Relaxed surfaces of Ti2GeSi3 (C2)

Miller indices refer to the conventional cell with roughly a = 4.8 Å, b = 8.3 Å, c = 4.9 Å, beta = 119.3°. A slab's termination, or an adsorbate's site, needn't be the most stable one. Unless it was free, the lattice is the bulk crystal's, which may come from another functional.

A (110) slab with H added as an adsorbate (Ge12HSi36Ti24), relaxed in r2SCAN with the first 38 atoms held:
73
Lattice="-2.5456 9.3402 0 -9.8562 0 0 0 0 25.9832" pbc="T T F"
Ge -8.146 5.989 5.773
Ge -3.218 5.989 5.773
Si -10.318 5.102 6.656
Si -5.39 5.102 6.656
Si -6.173 0.394 6.809
Si -1.244 0.394 6.809
Si -7.189 7.889 7.167
Si -2.261 7.889 7.167
Si -8.486 3.42 7.437
Si -3.557 3.42 7.437
Ti -6.013 2.749 7.693
Ti -1.085 2.749 7.693
Ti -9.696 7.393 7.691
Ti -4.768 7.393 7.691
Ti -8.484 0.887 8.449
Ti -3.556 0.887 8.449
Ti -7.28 5.522 8.534
Ti -2.351 5.522 8.534
Si -9.74 4.892 9.031
Si -4.811 4.892 9.031
Si -6.012 0.163 9.111
Si -1.084 0.163 9.111
Ge -7.311 3.041 9.861
Ge -2.383 3.041 9.861
Ge -11.047 7.711 9.861
Ge -6.119 7.711 9.861
Si -9.775 2.442 10.164
Si -4.847 2.442 10.164
Si -8.583 7.112 10.164
Si -3.655 7.112 10.164
Si -7.311 0.609 11.091
Si -2.383 0.609 11.091
Si -11.047 5.279 11.091
Si -6.119 5.279 11.091
Ti -8.583 4.635 11.416
Ti -3.655 4.635 11.416
Ti -12.32 9.305 11.416
Ti -7.392 9.305 11.416
Ti -6.115 2.777 12.372
Ti -1.196 2.783 12.369
Ti -4.916 7.449 12.356
Ti -9.85 7.454 12.358
Si -7.369 6.767 12.685
Si -2.442 6.764 12.688
Si -8.595 2.117 12.777
Si -3.665 2.124 12.766
Ge -6.113 0.293 13.626
Ge -1.181 0.297 13.627
Ge -9.878 4.944 13.643
Ge -4.952 4.928 13.64
Si -7.417 4.349 13.906
Si -2.473 4.356 13.939
Si -11.102 9.026 13.929
Si -6.167 9.025 13.931
Si -8.675 7.194 14.725
Si -3.753 7.179 14.728
Si -4.911 2.46 15.06
Ti -7.391 1.877 15.191
Ti -2.46 1.864 15.193
Si -9.834 2.445 15.171
Ti -11.152 6.58 15.277
Ti -6.234 6.552 15.251
Ti -8.653 4.714 16.08
Ti -3.792 4.702 16.116
Ti -7.5 9.314 16.055
Ti -2.574 9.293 16.057
Si -1.37 4.066 16.285
Si -6.224 4.031 16.385
Si -10 8.87 16.385
Si -5.083 8.861 16.393
Ge -8.42 7.045 17.151
Ge -3.525 7.041 17.163
H -5.049 4.028 17.491

A (110) slab with H added as an adsorbate (Ge12HSi36Ti24), relaxed in r2SCAN with the first 34 atoms held:
73
Lattice="-2.5456 9.3402 0 -9.8562 0 0 0 0 25.9832" pbc="T T F"
Ge -8.445 7.045 6.319
Ge -3.517 7.045 6.319
Si -10.021 8.861 7.095
Si -5.093 8.861 7.095
Si -6.299 4.035 7.204
Si -1.371 4.035 7.204
Ti -8.693 4.718 7.399
Ti -3.765 4.718 7.399
Ti -7.514 9.293 7.428
Ti -2.586 9.293 7.428
Ti -11.167 6.556 8.225
Ti -6.239 6.556 8.225
Ti -7.401 1.862 8.305
Ti -2.473 1.862 8.305
Si -9.842 2.434 8.334
Si -4.914 2.434 8.334
Si -8.691 7.18 8.749
Si -3.763 7.18 8.749
Si -7.392 4.343 9.558
Si -2.464 4.343 9.558
Si -11.129 9.013 9.558
Si -6.201 9.013 9.558
Ge -6.119 0.273 9.861
Ge -1.191 0.273 9.861
Ge -9.856 4.943 9.861
Ge -4.928 4.943 9.861
Si -8.583 2.11 10.79
Si -3.655 2.11 10.79
Si -7.392 6.78 10.79
Si -2.464 6.78 10.79
Ti -6.119 2.766 11.122
Ti -1.191 2.766 11.122
Ti -9.856 7.436 11.122
Ti -4.928 7.436 11.122
Ti -8.579 4.616 12.068
Ti -3.666 4.605 12.062
Ti -12.334 9.275 12.097
Ti -7.401 9.279 12.089
Si -7.347 0.614 12.36
Si -2.422 0.627 12.361
Si -11.073 5.28 12.353
Si -6.124 5.27 12.419
Si -9.753 2.405 13.327
Si -4.816 2.417 13.336
Si -8.576 7.125 13.338
Si -3.622 7.085 13.35
Ge -7.279 3 13.641
Ge -2.379 3.038 13.651
Ge -11.056 7.71 13.697
Ge -6.131 7.704 13.683
Si -6.029 0.199 14.361
Si -1.144 0.151 14.366
Si -9.779 4.853 14.354
Si -4.809 4.907 14.557
Ti -7.341 5.51 14.943
Ti -8.517 0.836 14.971
Ti -2.328 5.513 14.994
Ti -3.553 0.894 15.073
Ti -1.035 2.692 15.778
Ti -9.665 7.395 15.827
Ti -4.743 7.369 15.805
Ti -5.982 2.758 15.873
Si -8.392 3.2 16.119
Si -3.524 3.49 16.137
Si -7.152 7.952 16.293
Si -2.227 7.797 16.373
Si -1.138 0.341 16.68
Si -6.197 0.384 16.679
Si -9.866 4.992 16.731
Si -5.756 5.204 16.92
H -7.26 2.985 17.269
Ge -3.454 5.732 17.662
Ge -7.924 6.165 17.787

A (110) slab with H added as an adsorbate (Ge12HSi36Ti24), relaxed in r2SCAN with the first 34 atoms held:
73
Lattice="-2.5456 9.3402 0 -9.8562 0 0 0 0 25.9832" pbc="T T F"
Ge -8.445 7.045 6.319
Ge -3.517 7.045 6.319
Si -10.021 8.861 7.095
Si -5.093 8.861 7.095
Si -6.299 4.035 7.204
Si -1.371 4.035 7.204
Ti -8.693 4.718 7.399
Ti -3.765 4.718 7.399
Ti -7.514 9.293 7.428
Ti -2.586 9.293 7.428
Ti -11.167 6.556 8.225
Ti -6.239 6.556 8.225
Ti -7.401 1.862 8.305
Ti -2.473 1.862 8.305
Si -9.842 2.434 8.334
Si -4.914 2.434 8.334
Si -8.691 7.18 8.749
Si -3.763 7.18 8.749
Si -7.392 4.343 9.558
Si -2.464 4.343 9.558
Si -11.129 9.013 9.558
Si -6.201 9.013 9.558
Ge -6.119 0.273 9.861
Ge -1.191 0.273 9.861
Ge -9.856 4.943 9.861
Ge -4.928 4.943 9.861
Si -8.583 2.11 10.79
Si -3.655 2.11 10.79
Si -7.392 6.78 10.79
Si -2.464 6.78 10.79
Ti -6.119 2.766 11.122
Ti -1.191 2.766 11.122
Ti -9.856 7.436 11.122
Ti -4.928 7.436 11.122
Ti -8.581 4.62 12.059
Ti -3.649 4.603 12.057
Ti -12.335 9.268 12.099
Ti -7.41 9.283 12.088
Si -7.353 0.612 12.363
Si -2.422 0.621 12.362
Si -11.049 5.276 12.401
Si -6.108 5.271 12.398
Si -9.761 2.407 13.326
Si -4.833 2.421 13.34
Si -8.593 7.114 13.338
Si -3.631 7.088 13.357
Ge -7.305 3.011 13.622
Ge -2.389 3.037 13.652
Ge -11.068 7.724 13.744
Ge -6.146 7.712 13.68
Si -6.034 0.213 14.361
Si -1.136 0.174 14.367
Si -9.74 4.869 14.492
Si -4.798 4.885 14.545
Ti -7.299 5.492 14.833
Ti -8.501 0.89 15.042
Ti -2.324 5.505 15.015
Ti -3.569 0.897 15.067
Ti -6.024 2.741 15.816
Ti -1.072 2.683 15.778
Ti -4.765 7.376 15.802
Ti -9.692 7.301 15.877
Si -8.534 3.439 16.09
Si -3.554 3.488 16.158
Si -7.187 7.832 16.295
Si -2.254 7.739 16.455
Si -6.21 0.346 16.664
Si -1.142 0.321 16.68
Si -5.805 5.23 16.88
Si -10.344 4.953 17.103
Ge -8.101 5.935 17.637
Ge -3.536 5.738 17.678
H -10.842 4.828 18.512

A (110) slab with CO added as an adsorbate (CGe12OSi36Ti24), relaxed in r2SCAN with the first 38 atoms held:
74
Lattice="-2.5456 9.3402 0 -9.8562 0 0 0 0 25.9832" pbc="T T F"
Ge -8.146 5.989 5.773
Ge -3.218 5.989 5.773
Si -10.318 5.102 6.656
Si -5.39 5.102 6.656
Si -6.173 0.394 6.809
Si -1.244 0.394 6.809
Si -7.189 7.889 7.167
Si -2.261 7.889 7.167
Si -8.486 3.42 7.437
Si -3.557 3.42 7.437
Ti -6.013 2.749 7.693
Ti -1.085 2.749 7.693
Ti -9.696 7.393 7.691
Ti -4.768 7.393 7.691
Ti -8.484 0.887 8.449
Ti -3.556 0.887 8.449
Ti -7.28 5.522 8.534
Ti -2.351 5.522 8.534
Si -9.74 4.892 9.031
Si -4.811 4.892 9.031
Si -6.012 0.163 9.111
Si -1.084 0.163 9.111
Ge -7.311 3.041 9.861
Ge -2.383 3.041 9.861
Ge -11.047 7.711 9.861
Ge -6.119 7.711 9.861
Si -9.775 2.442 10.164
Si -4.847 2.442 10.164
Si -8.583 7.112 10.164
Si -3.655 7.112 10.164
Si -7.311 0.609 11.091
Si -2.383 0.609 11.091
Si -11.047 5.279 11.091
Si -6.119 5.279 11.091
Ti -8.583 4.635 11.416
Ti -3.655 4.635 11.416
Ti -12.32 9.305 11.416
Ti -7.392 9.305 11.416
Ti -6.115 2.775 12.373
Ti -1.189 2.782 12.361
Ti -4.918 7.449 12.362
Ti -9.845 7.451 12.357
Si -7.37 6.761 12.691
Si -2.439 6.768 12.683
Si -8.592 2.117 12.764
Si -3.655 2.117 12.774
Ge -6.104 0.298 13.628
Ge -1.18 0.299 13.625
Ge -9.894 4.932 13.641
Ge -4.948 4.946 13.647
Si -2.478 4.341 13.92
Si -7.411 4.351 13.903
Si -11.096 9.026 13.925
Si -6.17 9.031 13.926
Si -8.681 7.19 14.731
Si -3.74 7.201 14.733
Si -9.828 2.438 15.113
Ti -7.386 1.869 15.188
Ti -2.455 1.873 15.196
Si -4.891 2.431 15.195
Ti -11.162 6.573 15.264
Ti -6.218 6.596 15.265
Ti -8.691 4.712 16.106
Ti -3.731 4.728 16.085
Ti -7.492 9.29 16.063
Ti -2.566 9.297 16.054
Si -6.278 4.1 16.211
Si -1.335 4.047 16.286
Si -10.001 8.856 16.383
Si -5.063 8.869 16.391
Ge -8.42 7.048 17.157
Ge -3.507 7.045 17.169
C -8.875 3.858 17.995
O -8.967 3.391 19.038

A (110) slab with CO added as an adsorbate (CGe12OSi36Ti24), relaxed in r2SCAN with the first 38 atoms held:
74
Lattice="-2.5456 9.3402 0 -9.8562 0 0 0 0 25.9832" pbc="T T F"
Ge -8.146 5.989 5.773
Ge -3.218 5.989 5.773
Si -10.318 5.102 6.656
Si -5.39 5.102 6.656
Si -6.173 0.394 6.809
Si -1.244 0.394 6.809
Si -7.189 7.889 7.167
Si -2.261 7.889 7.167
Si -8.486 3.42 7.437
Si -3.557 3.42 7.437
Ti -6.013 2.749 7.693
Ti -1.085 2.749 7.693
Ti -9.696 7.393 7.691
Ti -4.768 7.393 7.691
Ti -8.484 0.887 8.449
Ti -3.556 0.887 8.449
Ti -7.28 5.522 8.534
Ti -2.351 5.522 8.534
Si -9.74 4.892 9.031
Si -4.811 4.892 9.031
Si -6.012 0.163 9.111
Si -1.084 0.163 9.111
Ge -7.311 3.041 9.861
Ge -2.383 3.041 9.861
Ge -11.047 7.711 9.861
Ge -6.119 7.711 9.861
Si -9.775 2.442 10.164
Si -4.847 2.442 10.164
Si -8.583 7.112 10.164
Si -3.655 7.112 10.164
Si -7.311 0.609 11.091
Si -2.383 0.609 11.091
Si -11.047 5.279 11.091
Si -6.119 5.279 11.091
Ti -8.583 4.635 11.416
Ti -3.655 4.635 11.416
Ti -12.32 9.305 11.416
Ti -7.392 9.305 11.416
Ti -6.119 2.794 12.368
Ti -1.194 2.791 12.356
Ti -4.914 7.444 12.367
Ti -9.844 7.452 12.353
Si -8.588 2.121 12.739
Si -7.369 6.769 12.686
Si -2.435 6.768 12.679
Si -3.668 2.121 12.777
Ge -6.13 0.291 13.646
Ge -1.206 0.304 13.601
Ge -9.873 4.944 13.634
Ge -4.928 4.93 13.656
Si -2.453 4.348 13.941
Si -7.399 4.372 13.922
Si -11.138 9.017 13.902
Si -6.182 9.023 13.918
Si -3.72 7.216 14.744
Si -8.664 7.15 14.766
Si -9.881 2.51 14.913
Ti -2.45 1.863 15.185
Si -4.88 2.43 15.197
Ti -11.149 6.554 15.249
Ti -6.189 6.605 15.246
Ti -7.458 1.881 15.303
Ti -9.827 0.064 16.117
Ti -8.665 4.671 16.112
Ti -3.707 4.729 16.101
Ti -7.458 9.269 16.073
Si -6.218 4.124 16.216
Si -1.324 4.023 16.331
Si -9.905 8.699 16.265
Si -5.03 8.846 16.395
C -8.593 1.721 16.938
Ge -8.266 6.979 17.212
Ge -3.479 7.054 17.175
O -9.39 1.362 17.787
